Relaxed point defects in In7Ir8K15O30 (Cm)

Each is one defect in a periodic cell, named by the atoms that it adds and removes. Nearby atoms may have rearranged, and its site needn't be the most stable one. Unless it was free, the lattice is the bulk crystal's, which may come from another functional.

O in place of one Ir atom (In7Ir7K15O31, charge -1, atomic moments summing to 1.9 μB), loosely relaxed in r2SCAN:
60
Lattice="7.5312 0 -5.9923 0.9337 8.1706 5.9832 0.9337 -8.1706 5.9832" pbc="T T T"
K 5.593 -0.144 -3.113
O 6.688 -1.665 -1.165
O 6.637 1.618 -1.169
O 3.723 -0.072 -1.025
O 6.61 4.981 -1.048
In 5.598 -3.285 -0.096
In 5.67 -0.027 -0.06
Ir 2.875 1.561 -0.051
In 5.638 3.264 -0.084
Ir 2.801 -1.652 0.021
Ir 8.44 1.636 -0.05
Ir 8.457 4.878 -0.014
O 7.234 -6.753 1.005
O 4.707 -4.985 1.032
O 7.525 -2.967 1.041
O 4.669 -1.667 1.043
O 1.959 0.017 1.026
O 7.537 0.006 0.979
O 4.665 1.617 1.038
O 2.244 3.069 1.01
O 7.571 3.238 0.953
O 4.754 4.964 1.044
O 7.521 6.472 0.968
O 8.257 -4.284 1.108
K 3.786 -6.58 2.828
K 6.57 -4.933 2.814
K 3.688 -3.33 2.829
K 0.932 -1.605 2.822
K 6.65 1.607 2.803
K 0.838 1.778 2.76
K 6.76 4.836 2.775
K 3.703 -0.05 2.877
K 3.892 3.278 2.936
K 3.733 6.58 2.94
K 6.567 -1.583 2.964
K 0.975 -4.881 4.676
O 2.123 -2.733 4.724
O 2.244 -6.954 4.776
O 4.666 -5.043 4.805
O 6.999 3.13 4.774
O 4.823 -1.647 4.902
O 7.403 0.012 4.891
O 1.799 0.061 4.885
O 4.72 1.612 4.856
O 1.773 3.247 4.926
O 4.587 4.994 4.878
O 1.912 6.43 4.983
Ir 0.965 -1.547 5.931
In 3.721 -0.025 5.919
Ir 6.508 1.601 5.933
In 3.729 -3.283 5.952
Ir 6.595 -1.632 5.971
In 3.691 3.253 5.982
O 5.696 -0.014 6.946
O 2.722 1.631 7.02
O 2.762 4.937 6.973
O 2.752 -1.583 7.071
K 1.801 0.084 8.824
K 1.946 -3.218 8.963
In 1.866 -0.018 11.923

O in place of one Ir atom (In7Ir7K15O31, charge -3), loosely relaxed in r2SCAN:
60
Lattice="7.5312 0 -5.9923 0.9337 8.1706 5.9832 0.9337 -8.1706 5.9832" pbc="T T T"
K 5.559 -0.111 -3.179
O 6.657 -1.634 -1.217
O 3.699 -0.176 -1.168
O 6.601 1.627 -1.212
O 6.545 4.968 -1.05
In 5.613 -3.281 -0.084
Ir 8.445 -1.57 -0.079
In 5.628 -0.052 -0.119
Ir 2.899 1.447 -0.108
Ir 8.406 1.641 -0.073
In 5.586 3.242 -0.101
Ir 2.755 -1.674 -0.015
Ir 8.41 4.876 -0.027
O 7.502 0.001 0.944
O 7.525 3.234 0.928
O 7.483 6.485 0.939
O 7.348 -6.681 1.033
O 4.658 -4.976 1.03
O 7.402 -3.033 1.035
O 4.592 -1.652 1.015
O 1.94 -0.036 0.986
O 4.739 1.558 1.02
O 4.701 4.957 1.022
O 2.575 2.738 1.294
K 6.678 -4.875 2.693
K 3.774 -6.572 2.825
K 3.621 -3.366 2.826
K 0.911 -1.615 2.812
K 3.664 0.022 2.84
K 6.668 1.606 2.813
K 0.873 1.709 2.845
K 6.796 4.861 2.766
K 6.448 -1.534 2.9
K 3.639 6.518 2.905
K 4.106 3.365 3.019
O 2.164 -6.936 4.7
O 2.051 -2.807 4.701
O 6.952 3.203 4.678
O 4.625 -5.008 4.83
O 4.663 1.616 4.83
O 4.773 -1.641 4.873
O 1.779 0.049 4.865
O 7.366 -0.01 4.885
O 1.735 3.268 4.905
O 4.577 4.997 4.889
O 1.859 6.424 4.966
K 0.862 -4.897 5.345
In 3.707 0 5.909
In 9.37 0.024 5.912
Ir 6.475 1.606 5.92
In 3.685 -3.245 5.954
Ir 6.545 -1.633 5.961
In 3.672 3.265 5.972
O 2.703 -1.515 7.046
O 5.639 -0.047 6.975
O 2.687 1.656 6.995
O 2.706 4.932 6.963
O 2.39 -4.389 7.304
K 1.759 0.192 8.803
K 1.611 -2.893 8.991

O in place of one Ir atom (In7Ir7K15O31, charge -5), loosely relaxed in r2SCAN:
60
Lattice="7.5312 0 -5.9923 0.9337 8.1706 5.9832 0.9337 -8.1706 5.9832" pbc="T T T"
K 5.806 -0.047 -3.041
O 6.908 1.899 -1.381
O 6.268 -1.677 -1.274
O 6.689 -5.053 -1.071
O 6.656 5.073 -1.057
O 3.837 0.029 -1.033
Ir 2.846 -1.647 -0.161
In 5.681 -3.313 -0.095
Ir 2.913 1.606 -0.061
In 5.764 3.238 -0.144
In 5.826 -0.167 0.33
O 7.765 0.551 0.747
O 2.039 -0.052 0.902
O 7.688 3.362 0.853
O 7.549 -6.587 0.985
O 4.495 -1.81 0.954
O 4.721 1.692 0.974
O 4.82 4.893 1.019
O 7.539 6.523 0.959
O 4.668 -4.916 1.074
O 7.462 -3.608 1.073
O 6.353 -0.568 2.345
K 1.055 1.503 2.712
K 6.489 -5.317 2.762
K 3.206 -2.848 2.841
K 3.971 0.016 2.839
K 3.769 3.244 2.815
K 6.792 4.912 2.758
K 3.7 -6.579 2.921
K 6.635 1.73 2.899
K 3.98 6.575 2.91
K 6.008 -2.686 3.06
O 2.192 0.412 4.636
O 1.981 3.58 4.683
O 4.697 4.9 4.74
O 4.761 -4.975 4.813
O 2.02 -3.673 4.784
O 1.916 6.547 4.768
O 2 -6.539 4.872
O 4.748 -1.631 4.944
O 4.859 1.674 4.896
O 7.462 0.041 5.033
K 0.988 -1.603 5.681
Ir 1.129 1.887 5.7
Ir 0.98 4.999 5.849
In 3.788 3.297 5.879
Ir 0.994 -5.01 5.956
In 3.785 -3.29 5.96
Ir 6.61 -1.594 5.988
In 3.757 0.01 5.993
Ir 6.615 1.627 6.01
O 2.772 4.997 6.828
O 2.844 -5.002 6.956
O 5.724 0.039 7.022
O 2.828 1.709 7.032
O 3.058 -1.655 7.209
K 1.393 -0.255 8.748
K 1.758 -3.279 8.781
K 1.849 3.246 8.831
In 1.946 -0.023 11.876

O in place of one Ir atom (In7Ir7K15O31, charge -2, atomic moments summing to 0.9 μB), loosely relaxed in r2SCAN:
60
Lattice="7.5312 0 -5.9923 0.9337 8.1706 5.9832 0.9337 -8.1706 5.9832" pbc="T T T"
K 5.561 -0.106 -3.176
O 6.668 -1.641 -1.221
O 3.703 -0.181 -1.167
O 6.597 1.624 -1.207
O 6.54 4.971 -1.043
In 5.601 -3.274 -0.089
Ir 8.445 -1.572 -0.085
In 5.617 -0.047 -0.12
Ir 2.896 1.442 -0.111
Ir 8.405 1.639 -0.073
In 5.582 3.242 -0.098
Ir 2.764 -1.685 -0.014
Ir 8.407 4.871 -0.023
O 7.51 -0.025 0.931
O 7.527 3.227 0.928
O 7.475 6.486 0.938
O 7.311 -6.66 1
O 4.679 -4.972 1.032
O 7.448 -2.979 0.993
O 4.603 -1.657 1.019
O 1.942 -0.044 0.978
O 4.735 1.561 1.02
O 4.707 4.966 1.028
O 2.543 2.701 1.308
K 6.695 -4.849 2.699
K 3.777 -6.564 2.832
K 3.608 -3.357 2.833
K 0.902 -1.615 2.778
K 3.658 0.032 2.836
K 6.666 1.605 2.801
K 0.848 1.698 2.847
K 6.79 4.844 2.769
K 6.445 -1.54 2.915
K 3.641 6.528 2.911
K 4.076 3.364 3.011
O 2.167 -6.954 4.698
O 2.018 -2.762 4.731
O 6.981 3.172 4.719
O 4.606 -4.994 4.843
O 4.678 1.619 4.841
O 4.76 -1.637 4.881
O 1.768 0.036 4.874
O 7.365 -0.004 4.885
O 1.726 3.261 4.913
O 4.586 4.986 4.885
O 1.865 6.414 4.975
K 0.906 -4.911 5.31
In 3.706 0.006 5.912
In 9.374 0.012 5.903
Ir 6.482 1.607 5.92
In 3.702 -3.239 5.969
Ir 6.543 -1.628 5.96
In 3.67 3.267 5.975
O 2.691 -1.513 7.043
O 5.65 -0.025 6.956
O 2.687 1.652 6.987
O 2.707 4.927 6.964
O 2.4 -4.384 7.291
K 1.759 0.197 8.808
K 1.632 -2.904 9.009

O in place of one Ir atom (In7Ir7K15O31, charge -4, atomic moments summing to 0.9 μB), loosely relaxed in r2SCAN:
60
Lattice="7.5312 0 -5.9923 0.9337 8.1706 5.9832 0.9337 -8.1706 5.9832" pbc="T T T"
K 5.75 -0.02 -3.095
O 6.238 -1.638 -1.297
O 6.815 1.779 -1.272
O 6.689 -5.037 -1.036
O 3.803 0.015 -1.026
O 6.66 5.017 -1.036
In 5.699 -3.285 -0.084
Ir 2.842 -1.659 -0.11
Ir 2.887 1.603 -0.062
In 5.696 3.249 -0.119
In 5.776 -0.104 0.209
O 7.864 0.365 0.655
O 2.013 -0.043 0.917
O 7.628 3.31 0.903
O 7.546 -6.561 0.993
O 7.527 -3.508 1.035
O 4.529 -1.809 0.98
O 4.682 1.695 0.973
O 4.793 4.896 1.036
O 7.541 6.494 0.957
O 4.718 -4.944 1.074
O 6.345 -0.319 2.226
K 0.998 1.525 2.718
K 6.579 -5.171 2.784
K 3.49 -3.233 2.801
K 3.883 -0.067 2.817
K 3.724 3.213 2.841
K 6.756 4.94 2.776
K 3.711 -6.613 2.922
K 6.566 1.878 2.948
K 3.943 6.568 2.925
K 6.21 -2.439 3.016
O 2.065 -3.712 4.742
O 2.197 0.578 4.655
O 4.749 -4.989 4.793
O 1.934 3.47 4.757
O 4.681 4.897 4.774
O 1.907 6.489 4.82
O 1.971 -6.55 4.877
O 4.753 -1.641 4.923
O 4.861 1.661 4.92
O 7.464 0.015 5.025
K 1.048 -1.612 5.391
Ir 1.069 1.84 5.787
In 3.814 3.288 5.901
Ir 0.975 4.954 5.898
In 1.003 8.138 5.913
Ir 1.002 -4.989 5.951
In 3.777 -3.28 5.957
Ir 6.608 -1.616 5.99
In 3.775 0.021 5.981
Ir 6.625 1.615 6.015
O 2.781 4.975 6.877
O 2.845 -4.996 6.952
O 5.724 0.015 7.009
O 2.795 1.727 7.04
O 3.018 -1.622 7.163
K 1.824 -3.271 8.79
K 1.429 -0.201 8.78
K 1.817 3.277 8.852

O in place of one In atom (In6Ir8K15O31, charge +1), loosely relaxed in r2SCAN:
60
Lattice="7.5312 0 -5.9923 0.9337 8.1706 5.9832 0.9337 -8.1706 5.9832" pbc="T T T"
K 5.848 0.084 -3.151
O 6.562 -1.653 -1.28
O 6.646 1.671 -1.179
O 3.645 0.037 -1.071
O 6.635 -4.971 -1.049
O 6.677 4.998 -1.042
In 5.577 -3.274 -0.111
Ir 8.269 -1.569 -0.124
In 5.54 0.028 -0.071
Ir 8.407 1.647 -0.053
In 5.641 3.274 -0.118
Ir 2.817 -1.601 -0.018
Ir 2.82 1.649 -0.049
O 7.543 -6.462 0.925
O 7.545 -3.22 0.883
O 2.007 0.039 0.945
O 7.444 0.049 0.915
O 7.636 3.26 0.926
O 4.774 -4.981 1.042
O 4.649 -1.627 0.979
O 4.615 1.689 0.978
O 4.855 4.957 0.991
O 7.546 6.516 0.956
K 3.735 -6.649 2.783
K 6.663 -4.838 2.794
K 3.781 -3.175 2.795
K 6.677 -1.57 2.805
K 1.132 -1.548 2.817
K 1.14 1.641 2.824
K 6.514 1.585 2.807
K 3.751 3.301 2.831
K 6.71 4.843 2.785
K 4.181 6.616 2.951
O 5.093 -2.011 4.718
O 4.631 -5.046 4.767
O 5.034 2.007 4.766
O 1.924 -6.399 4.93
O 1.342 0.035 4.907
O 7.472 0.025 4.887
O 1.763 3.248 4.927
O 4.585 5.003 4.879
O 1.926 6.47 4.939
O 1.778 -3.165 4.953
K 3.757 -0.026 5.513
In 3.833 -3.333 5.845
Ir 6.637 -1.624 5.914
Ir 6.609 1.64 5.921
In 3.741 3.263 5.942
Ir 0.944 -4.845 5.953
Ir 0.967 4.909 5.97
O 2.806 -4.92 6.899
O 6.017 0.006 6.876
O 2.814 4.984 6.946
O 2.585 1.802 7.024
O 3.349 -1.888 7.327
O 1.985 -1.419 7.308
K 1.893 -3.339 8.938
K 1.809 0.315 8.944
K 1.879 3.432 8.915
In 1.922 0.018 11.897

O in place of one In atom (In6Ir8K15O31, charge -1, atomic moments summing to 1.9 μB), loosely relaxed in r2SCAN:
60
Lattice="7.5312 0 -5.9923 0.9337 8.1706 5.9832 0.9337 -8.1706 5.9832" pbc="T T T"
O 6.847 1.069 -4.129
K 5.347 -0.46 -3.103
O 6.661 -1.679 -1.174
O 6.606 -4.982 -1.138
O 3.695 -0.004 -1.056
O 6.684 1.636 -1.106
O 6.615 4.954 -1.068
In 5.647 -3.276 -0.069
In 5.691 -0.005 -0.083
In 5.651 3.246 -0.056
Ir 2.842 -1.649 -0.025
Ir 2.836 1.636 -0.036
O 7.312 -6.22 0.807
O 7.575 -3.3 0.92
O 7.619 -0.042 0.933
O 7.35 6.279 0.947
O 4.737 -4.942 1.014
O 4.702 -1.629 1.031
O 2.18 0.015 0.976
O 7.569 3.243 0.975
O 4.676 1.616 1.054
O 4.741 4.944 1.05
K 0.825 -1.43 2.709
K 3.723 -3.277 2.842
K 6.781 -1.651 2.827
K 6.813 1.522 2.82
K 3.781 3.324 2.848
K 3.762 -6.601 2.861
K 6.659 -5.007 2.884
K 3.893 -0.058 2.885
K 6.628 4.741 2.864
K 3.547 6.628 2.887
K 1.339 1.646 2.981
O 2.16 -6.146 4.812
O 4.689 -4.961 4.848
O 4.748 -1.666 4.824
O 7.034 -0.047 4.792
O 4.685 1.636 4.779
O 4.67 4.957 4.831
O 1.818 -3.246 4.862
O 1.782 -0.021 4.928
O 2.089 6.113 4.856
O 1.802 3.264 4.965
Ir 0.98 -4.855 5.867
In 3.765 -3.257 5.911
Ir 0.93 -1.658 5.915
Ir 6.553 -1.638 5.919
Ir 6.478 1.611 5.854
In 3.754 3.255 5.934
In 3.681 -0.016 5.953
Ir 0.936 1.613 5.979
Ir 0.933 4.871 5.97
O 2.808 -4.927 6.928
O 5.625 -0.01 6.89
O 2.722 -1.674 6.99
O 2.769 1.627 7.025
O 2.796 4.946 6.978
K 1.878 3.234 8.829
K 1.82 -3.273 8.859
K 1.863 0.002 11.548

O in place of one In atom (In6Ir8K15O31, charge -3), loosely relaxed in r2SCAN:
60
Lattice="7.5312 0 -5.9923 0.9337 8.1706 5.9832 0.9337 -8.1706 5.9832" pbc="T T T"
K 5.826 -0.088 -3.19
O 6.515 1.646 -1.322
O 6.622 -1.673 -1.211
O 6.677 -4.97 -1.059
O 3.661 -0.038 -1.076
O 6.652 4.928 -1.081
In 5.669 -3.269 -0.098
Ir 2.822 -1.646 -0.053
In 5.577 -0.025 -0.099
Ir 8.261 1.593 -0.105
In 5.613 3.26 -0.103
Ir 8.395 -1.668 -0.039
Ir 2.824 1.601 -0.027
O 7.443 -0.053 0.925
O 7.568 -6.538 1.015
O 4.829 -4.913 1.014
O 7.585 -3.317 1.012
O 4.64 -1.673 0.993
O 1.974 -0.035 0.979
O 4.678 1.611 0.992
O 7.527 3.284 0.971
O 7.578 6.468 0.981
O 4.759 4.921 1.062
K 6.662 -4.872 2.799
K 3.723 -3.296 2.83
K 6.684 1.568 2.846
K 3.762 3.148 2.786
K 6.628 4.874 2.811
K 3.74 6.63 2.775
K 4.186 -6.63 2.947
K 1.152 -1.638 2.869
K 6.495 -1.584 2.853
K 1.119 1.552 2.858
O 4.949 -1.987 4.741
O 5.018 2.003 4.685
O 1.355 -0.03 4.798
O 4.667 5.037 4.759
O 1.925 -6.49 4.928
O 4.618 -4.99 4.867
O 1.758 -3.284 4.94
O 7.478 -0.027 4.92
O 1.777 3.196 4.949
O 1.924 6.418 4.909
K 3.723 0.046 5.646
In 3.837 3.32 5.836
In 3.746 -3.24 5.942
In 0.98 8.151 5.939
Ir 0.959 -4.928 5.988
Ir 6.624 -1.665 5.956
Ir 6.637 1.635 5.952
Ir 0.947 4.865 5.962
O 2.819 4.931 6.902
O 2.822 -4.992 6.952
O 5.891 -0.025 7.009
O 2.632 -1.844 7.104
O 2.014 1.377 7.361
O 3.34 2.03 7.421
K 1.853 -3.467 8.91
K 1.756 -0.367 8.94
K 1.843 3.359 8.941

O in place of one In atom (In6Ir8K15O31, charge -5), loosely relaxed in r2SCAN:
60
Lattice="7.5312 0 -5.9923 0.9337 8.1706 5.9832 0.9337 -8.1706 5.9832" pbc="T T T"
K 5.319 -1.298 -3.158
O 6.792 1.328 -1.348
O 6.725 -1.656 -1.068
O 3.603 -0.133 -1.088
O 6.762 -5.311 -0.923
In 5.642 -3.47 -0.658
In 5.636 -0.039 -0.143
K 5.709 3.295 -0.055
Ir 8.435 -1.759 0.008
Ir 2.759 -1.728 0.004
Ir 2.806 1.527 -0.041
O 7.494 6.354 0.765
O 7.476 -3.409 0.933
O 4.637 -1.783 0.905
O 7.603 -0.057 0.936
O 7.928 3.11 0.879
O 7.502 -6.683 1.049
O 4.741 -5.07 0.958
O 1.896 -0.083 1.018
O 4.538 5.205 1.004
O 4.578 1.35 1.097
K 3.747 -3.393 2.702
K 6.559 -1.695 2.696
K 3.816 -6.745 2.847
K 3.694 -0.167 2.818
K 1.017 1.505 2.834
K 6.644 1.834 2.802
K 4.161 3.394 2.757
K 6.584 -5.118 2.922
K 0.719 -1.816 2.851
K 3.529 6.457 2.947
O 6.596 4.401 3.247
O 7.706 -3.025 4.592
O 4.38 -5.075 4.653
O 4.733 -1.722 4.682
O 7.47 -0.052 4.792
O 4.791 1.503 4.833
O 1.874 3.12 4.793
O 1.897 -6.559 4.926
O 1.83 -0.258 4.851
O 4.42 4.919 4.888
O 1.878 6.446 4.862
O 1.745 -3.388 4.997
In 3.773 -3.383 5.847
Ir 6.57 -1.701 5.779
Ir 0.985 1.493 5.847
Ir 0.948 4.791 5.818
In 3.732 -0.137 5.889
In 9.382 -0.089 5.899
In 3.741 3.146 5.916
Ir 6.587 1.459 5.983
Ir 0.951 -5.049 6.066
O 5.622 -0.181 6.918
O 2.886 -5.045 6.986
O 2.735 -1.738 7.023
O 2.798 1.533 7.036
O 2.735 4.833 6.967
K 1.872 -3.468 8.768
K 1.763 -0.031 8.813
K 1.649 3.375 8.982

O in place of one In atom (In6Ir8K15O31, charge -2, atomic moments summing to 0.9 μB), loosely relaxed in r2SCAN:
60
Lattice="7.5312 0 -5.9923 0.9337 8.1706 5.9832 0.9337 -8.1706 5.9832" pbc="T T T"
K 5.818 -0.089 -3.174
O 6.533 1.645 -1.305
O 6.632 -1.669 -1.2
O 6.667 -4.975 -1.051
O 3.657 -0.037 -1.075
O 6.639 4.938 -1.07
In 5.658 -3.268 -0.1
Ir 2.818 -1.648 -0.054
In 5.563 -0.026 -0.084
Ir 8.267 1.585 -0.105
In 5.599 3.262 -0.103
Ir 8.401 -1.661 -0.04
Ir 2.818 1.602 -0.026
O 7.444 -0.053 0.929
O 7.531 3.256 0.946
O 7.562 -6.536 1.013
O 4.836 -4.923 1.014
O 7.594 -3.291 0.989
O 4.635 -1.677 0.991
O 1.975 -0.036 0.978
O 4.672 1.616 0.99
O 7.569 6.467 0.975
O 4.761 4.934 1.064
K 6.674 -4.862 2.799
K 3.727 -3.295 2.83
K 6.489 -1.581 2.848
K 1.123 1.546 2.847
K 6.679 1.566 2.841
K 3.766 3.143 2.79
K 6.64 4.857 2.809
K 3.732 6.627 2.786
K 1.15 -1.638 2.855
K 4.179 -6.628 2.953
O 5.036 1.995 4.702
O 4.965 -1.977 4.761
O 1.364 -0.035 4.85
O 4.666 5.036 4.756
O 1.919 -6.485 4.932
O 4.614 -4.989 4.867
O 1.757 -3.274 4.939
O 7.479 -0.028 4.914
O 1.776 3.184 4.948
O 1.916 6.414 4.915
K 3.73 0.052 5.648
In 3.839 3.328 5.835
In 3.746 -3.248 5.943
Ir 6.642 1.632 5.949
In 0.984 8.151 5.938
Ir 0.956 -4.925 5.987
Ir 6.623 -1.662 5.953
Ir 0.944 4.858 5.962
O 2.813 4.927 6.899
O 2.817 -4.988 6.951
O 5.917 -0.023 6.961
O 2.61 -1.835 7.083
O 2.016 1.38 7.35
O 3.341 2.021 7.407
K 1.855 -3.462 8.915
K 1.758 -0.357 8.947
K 1.846 3.352 8.945

O in place of one In atom (In6Ir8K15O31, charge -4, atomic moments summing to 1 μB), loosely relaxed in r2SCAN:
60
Lattice="7.5312 0 -5.9923 0.9337 8.1706 5.9832 0.9337 -8.1706 5.9832" pbc="T T T"
K 5.324 -1.295 -3.15
O 6.818 1.336 -1.322
O 6.729 -1.641 -1.063
O 3.599 -0.143 -1.082
O 6.758 -5.307 -0.918
In 5.646 -3.464 -0.665
In 5.624 -0.053 -0.132
K 5.664 3.27 -0.069
Ir 2.757 -1.739 0.001
Ir 8.434 -1.742 0.019
Ir 2.802 1.522 -0.044
O 7.924 3.139 0.812
O 7.504 6.345 0.772
O 7.484 -3.398 0.928
O 4.632 -1.8 0.897
O 7.506 -6.679 1.046
O 4.742 -5.079 0.956
O 1.898 -0.094 1.017
O 7.6 -0.032 0.95
O 4.549 5.211 0.99
O 4.575 1.337 1.1
K 3.733 -3.405 2.699
K 6.56 -1.703 2.696
K 4.169 3.397 2.742
K 3.801 -6.752 2.844
K 3.689 -0.176 2.823
K 1.021 1.513 2.817
K 6.632 1.819 2.825
K 6.58 -5.121 2.902
K 0.737 -1.802 2.869
K 3.532 6.447 2.949
O 6.616 4.397 3.233
O 4.37 -5.079 4.649
O 7.733 -3.033 4.65
O 4.749 -1.722 4.684
O 7.482 -0.061 4.804
O 4.797 1.494 4.835
O 1.864 3.125 4.787
O 1.894 -6.558 4.926
O 1.812 -0.19 4.903
O 4.419 4.912 4.881
O 1.864 6.418 4.877
O 1.738 -3.369 4.997
In 3.767 -3.382 5.842
Ir 6.58 -1.705 5.786
Ir 0.943 4.786 5.816
In 3.753 -0.142 5.895
Ir 0.968 1.517 5.85
In 3.761 3.14 5.9
Ir 6.595 1.456 5.986
Ir 0.951 -5.041 6.061
O 5.64 -0.193 6.914
O 2.718 4.819 6.949
O 2.889 -5.043 6.977
O 2.742 -1.73 7.02
O 2.77 1.54 7.009
K 1.871 -3.467 8.747
K 1.777 -0.034 8.824
K 1.622 3.379 8.982
In 1.859 -0.083 11.899

K in place of one O atom (In7Ir8K16O29, charge +1), loosely relaxed in r2SCAN:
60
Lattice="7.5312 0 -5.9923 0.9337 8.1706 5.9832 0.9337 -8.1706 5.9832" pbc="T T T"
K 7.195 -0.465 -3.012
K 4.857 0.875 -3.028
O 6.643 1.583 -1.22
O 6.627 -1.759 -1.071
O 6.641 4.973 -1.075
O 6.625 -5.041 -0.988
O 3.605 -0.068 -0.996
In 5.603 -0.077 -0.052
In 5.623 3.219 -0.094
In 5.614 -3.356 -0.034
Ir 2.775 -1.693 0.012
Ir 8.44 -1.676 -0.016
Ir 2.774 1.571 0.023
Ir 8.413 1.62 -0.046
Ir 8.366 4.93 -0.005
In 8.396 8.018 -0.049
Ir 8.447 -4.968 0.061
O 7.534 -0.025 0.933
O 7.517 3.262 0.949
O 7.473 -6.608 1.036
O 7.583 -3.261 1
O 1.874 -0.075 1.045
O 4.668 1.623 0.992
O 4.795 4.941 1.002
O 4.749 -5.123 1.076
O 4.608 -1.706 1.071
K 6.833 -4.745 2.815
K 4.001 -3.559 2.815
K 3.849 0.148 2.801
K 3.819 3.325 2.843
K 6.636 4.948 2.824
K 6.536 -1.605 2.947
K 6.647 1.639 2.888
K 1.155 1.845 2.89
K 3.81 6.543 2.903
K 3.249 -6.508 3
K 1.937 -1.843 3.099
O 4.423 -1.706 4.596
O 4.634 -5.093 4.835
O 4.767 1.621 4.842
O 1.726 0.004 4.919
O 7.456 -0.023 4.856
O 4.635 4.925 4.887
O 1.92 6.429 4.903
O 1.735 -3.379 5.033
O 1.763 3.277 4.987
O 1.841 -6.534 5.054
In 3.776 -3.269 5.894
In 3.741 -0.071 5.863
Ir 6.583 1.548 5.937
In 3.728 3.211 5.953
Ir 6.835 -1.667 6.064
O 5.694 -0.11 6.873
O 2.832 -4.945 6.951
O 2.765 -1.654 7.021
O 2.676 1.588 6.999
O 2.746 4.889 6.976
K 1.75 -0.085 8.815
K 1.932 -3.242 8.878
K 1.72 3.351 8.909

K in place of one O atom (In7Ir8K16O29, charge -1), loosely relaxed in r2SCAN:
60
Lattice="7.5312 0 -5.9923 0.9337 8.1706 5.9832 0.9337 -8.1706 5.9832" pbc="T T T"
K 5.561 0.002 -3.045
O 6.705 -1.642 -1.077
O 6.702 1.635 -1.075
O 6.69 -5.009 -0.965
O 3.747 0.014 -1.008
O 6.629 5.029 -0.929
In 5.685 -3.283 -0.002
Ir 2.871 -1.63 -0.015
In 5.705 -0.003 0.034
Ir 2.842 1.624 0.035
In 5.692 3.303 -0.007
Ir 8.485 -4.963 0.132
Ir 8.438 -1.654 0.156
In 8.329 7.82 0.207
O 1.955 -0.041 0.979
O 7.636 3.365 1.041
O 7.508 -6.607 1.062
O 4.744 -4.98 1.061
O 4.654 -1.64 1.074
O 4.729 1.657 1.067
O 4.715 4.971 1.102
O 7.552 -3.285 1.174
O 7.549 0.001 1.206
K 3.709 -3.459 2.813
K 6.665 5.068 2.81
K 6.597 -4.947 2.877
K 3.608 0.269 2.874
K 0.866 1.357 2.917
K 6.596 1.754 2.948
K 3.87 3.305 2.869
K 3.746 6.591 2.943
K 3.796 -6.569 2.975
K 1.298 -1.644 3.138
K 1.076 4.205 3.089
K 8.519 -1.63 3.223
K 5.919 -1.457 3.24
O 3.891 -1.658 4.558
O 2.06 2.747 4.751
O 4.68 -4.962 4.914
O 4.851 1.595 4.892
O 4.726 4.969 4.863
O 2.013 6.485 4.897
O 7.442 0.029 4.956
O 1.961 -6.425 5.087
O 1.698 -3.321 5.147
O 1.716 -0.018 5.146
In 3.758 3.242 5.909
In 3.736 -3.223 5.973
In 3.749 -0.064 5.976
Ir 6.603 1.61 6.022
Ir 6.631 -1.586 6.141
Ir 0.964 1.62 6.074
Ir 0.964 5.054 6.116
O 2.856 -5.008 7.03
O 5.645 0.055 7.04
O 2.87 4.965 6.964
O 2.816 1.674 7.087
O 2.712 -1.666 7.245
K 1.827 3.587 8.94
K 1.824 0.784 9.1

K in place of one O atom (In7Ir8K16O29, charge -3), loosely relaxed in r2SCAN:
60
Lattice="7.5312 0 -5.9923 0.9337 8.1706 5.9832 0.9337 -8.1706 5.9832" pbc="T T T"
In 7.535 -0.08 -5.921
K 5.428 0.209 -2.944
O 6.685 1.762 -1.234
O 6.714 -5.037 -1.052
O 6.761 -1.677 -1.074
O 3.798 0.022 -0.956
O 6.654 5.047 -0.907
In 5.641 -3.335 -0.043
Ir 2.938 -1.611 0.014
Ir 8.449 1.627 -0.004
In 5.71 3.293 -0.035
In 5.958 -0.02 0.111
Ir 2.906 1.591 0.051
O 4.739 -4.984 1.021
O 2.026 -0.051 1.041
O 4.793 1.584 1.03
O 7.616 3.296 1.002
O 7.593 -6.465 1.061
O 7.624 -3.389 1.058
O 4.709 -1.666 1.085
O 4.747 4.992 1.094
O 7.262 6.926 1.349
O 7.482 -0.609 1.496
K 4.049 3.26 2.718
K 6.511 -4.957 2.78
K 3.688 -3.381 2.82
K 6.685 4.975 2.817
K 3.729 -6.511 2.923
K 0.947 -1.822 2.908
K 3.805 0.009 2.883
K 0.843 0.955 2.943
K 6.681 1.564 2.912
K 3.764 6.589 2.97
K 8.934 -2.142 3.088
K 6.235 -1.96 3.101
K 0.82 3.487 3.552
O 4.952 1.453 4.821
O 4.848 5.159 4.766
O 4.701 -4.986 4.901
O 1.885 -3.317 4.915
O 2.009 -6.507 5.019
O 4.688 -1.694 4.952
O 7.482 -0.039 4.96
O 2.031 6.565 4.997
O 1.777 -0.113 5.064
In 3.285 3.259 5.541
Ir 1.007 -4.952 6.007
In 3.75 -3.297 6.035
In 3.745 0.052 5.971
Ir 6.627 1.605 5.995
Ir 1.047 4.934 6.038
Ir 0.983 -1.752 6.08
Ir 6.557 -1.568 6.078
O 5.657 0.058 7.038
O 2.923 4.959 6.99
O 2.835 -5.005 7.074
O 2.819 -1.657 7.133
O 2.767 1.635 7.09
K 1.871 3.371 8.839
K 1.804 0.456 8.951
